Relaxed structures: I41md TaAs(001) on Pm-3m NiAl(110)

6 cells of TaAs(001) on 6 of NiAl(110), with [010] along [1-12]; the film is strained by +1.8% and −4.0% in the plane and +1.2% along its normal. The learned potential PET-MAD placed the film on the substrate, for up to three pairs of terminations. DFT then relaxed up to 6 Å on each side of the interface, with the rest of the substrate held and the rest of the film rigid, and the same atoms of each slab alone.

The interface (36 Al, 24 As, 36 Ni and 24 Ta atoms), relaxed in r2SCAN+rVV10:
120
Lattice="5.7145 4.0408 0 -5.7145 8.0815 0 0 0 35.84" pbc="T T F"
Al -1.429 4.044 6.831
Al 1.428 4.044 6.831
Al 4.285 4.044 6.831
Al -4.286 8.085 6.831
Al -1.429 8.085 6.831
Al 1.428 8.085 6.831
Ni 0 2.023 6.969
Ni 2.857 2.023 6.969
Ni -2.857 6.063 6.969
Ni 0 6.063 6.969
Ni 2.857 6.063 6.969
Ni 0 10.104 6.969
Al -1.429 2.02 8.892
Al 1.428 2.02 8.892
Ni -0.001 4.04 8.946
Ni 2.856 4.04 8.946
Ni 5.714 4.04 8.946
Al -1.43 6.061 8.892
Al 1.428 6.061 8.892
Ni -2.858 8.081 8.946
Ni -0.001 8.081 8.946
Ni 2.856 8.081 8.946
Al -1.43 10.102 8.892
Al 1.428 10.102 8.892
Ni 0 2.02 10.915
Ni 2.857 2.02 10.915
Al -1.429 4.041 10.923
Al 1.428 4.041 10.923
Al 4.285 4.041 10.923
Ni -2.857 6.061 10.915
Ni 0 6.061 10.915
Ni 2.857 6.061 10.915
Al -4.286 8.082 10.923
Al -1.429 8.082 10.923
Al 1.428 8.082 10.923
Ni 0 10.102 10.915
Al -1.394 2.017 12.929
Ni 2.871 4.027 12.934
Al -1.46 6.058 12.927
Al 1.43 6.058 12.944
Ni -5.693 8.075 12.94
Ni -2.876 8.083 12.939
Ni -0.011 8.089 12.936
Al -1.427 10.099 12.934
Al 1.418 2.026 12.951
Ni -2.833 4.008 12.979
Ni -0.021 4.067 12.977
Al -4.272 6.049 12.951
Al 1.415 4.035 14.946
Ni 2.953 6.031 14.89
Ni -0.091 6.076 14.888
Al 1.45 8.072 14.947
Ni -2.85 10.088 14.945
Ni 0 10.101 14.945
Ni -0.006 2.04 15.002
Al 4.33 4.037 14.978
Ni -2.846 6.026 14.998
Al -4.282 8.074 15.011
Al -1.471 8.071 14.978
Al -1.427 4.033 15.123
Al 1.431 6.051 16.687
Al 1.542 2.058 16.934
Ni 2.893 4.127 16.907
Ni -0.028 7.973 16.899
Al 1.328 10.044 16.936
Al -1.422 10.089 16.959
Ni 0.016 0.043 17.065
Ni -2.869 8.014 17.077
Al -1.452 2.053 17.191
Ni 0.124 4.021 17.185
Al -1.396 6.001 17.186
Ni 2.739 8.076 17.201
Ta 3.346 3.325 19.241
Ta -0.452 8.75 19.237
Ta 0.497 1.352 19.295
Ta -1.41 4.019 19.342
Ta 1.451 6.031 19.256
Ta -3.315 6.674 19.3
As 0.992 3.699 20.246
As 3.819 5.683 20.247
As -0.918 6.391 20.247
As 1.901 8.366 20.246
As -2.83 9.052 20.228
As 0.011 11.099 20.229
Ta -0.456 2.669 22.176
Ta 2.408 4.678 22.188
Ta -2.359 5.356 22.175
Ta 0.492 7.387 22.19
Ta -4.264 8.053 22.171
Ta -1.408 10.074 22.172
As 1.926 2.326 23.189
As 4.788 4.35 23.191
As 0.02 5.021 23.189
As 2.88 7.045 23.19
As -1.888 7.716 23.191
As 0.973 9.74 23.189
Ta 0.974 3.676 25.182
Ta 3.831 5.697 25.182
Ta -0.931 6.37 25.182
Ta 1.926 8.39 25.182
Ta -2.836 9.064 25.182
Ta 0.022 11.084 25.182
As 0.498 1.319 26.161
As 3.356 3.339 26.161
As -1.407 4.013 26.161
As 1.451 6.033 26.161
As -3.311 6.707 26.161
As -0.454 8.727 26.161
Ta 1.929 2.33 28.146
Ta 4.786 4.351 28.146
Ta 0.024 5.024 28.146
Ta 2.881 7.045 28.146
Ta -1.881 7.718 28.146
Ta 0.977 9.739 28.146
As -0.457 2.666 29.139
As 2.4 4.686 29.139
As -2.362 5.359 29.139
As 0.496 7.38 29.139
As -4.266 8.053 29.139
As -1.409 10.074 29.139

The strained slab of I41md TaAs(001) alone (24 As and 24 Ta atoms), relaxed in r2SCAN+rVV10:
48
Lattice="5.7145 4.0408 0 -5.7145 8.0815 0 0 0 23.04" pbc="T T F"
Ta 0.509 1.304 6.637
Ta 3.367 3.324 6.637
Ta -1.395 3.998 6.637
Ta 1.462 6.018 6.637
Ta -3.3 6.691 6.637
Ta -0.443 8.712 6.637
As 0.986 3.661 7.383
As 3.843 5.681 7.383
As -0.919 6.355 7.383
As 1.938 8.375 7.383
As -2.824 9.049 7.383
As 0.033 11.069 7.383
Ta -0.443 2.65 9.363
Ta 2.415 4.67 9.363
Ta -2.347 5.343 9.363
Ta 0.51 7.364 9.363
Ta -4.252 8.037 9.363
Ta -1.395 10.058 9.363
As 1.938 2.313 10.362
As 4.796 4.333 10.362
As 0.034 5.007 10.362
As 2.891 7.027 10.362
As -1.871 7.701 10.362
As 0.986 9.721 10.362
Ta 0.986 3.66 12.345
Ta 3.844 5.68 12.345
Ta -0.919 6.354 12.345
Ta 1.939 8.374 12.345
Ta -2.823 9.047 12.345
Ta 0.034 11.068 12.345
As 0.51 1.303 13.325
As 3.368 3.323 13.325
As -1.394 3.996 13.325
As 1.463 6.017 13.325
As -3.299 6.69 13.325
As -0.442 8.711 13.325
Ta 1.941 2.314 15.31
Ta 4.798 4.334 15.31
Ta 0.036 5.008 15.31
Ta 2.894 7.028 15.31
Ta -1.868 7.702 15.31
Ta 0.989 9.722 15.31
As -0.445 2.649 16.302
As 2.413 4.67 16.302
As -2.349 5.343 16.302
As 0.508 7.363 16.302
As -4.254 8.037 16.302
As -1.397 10.057 16.302
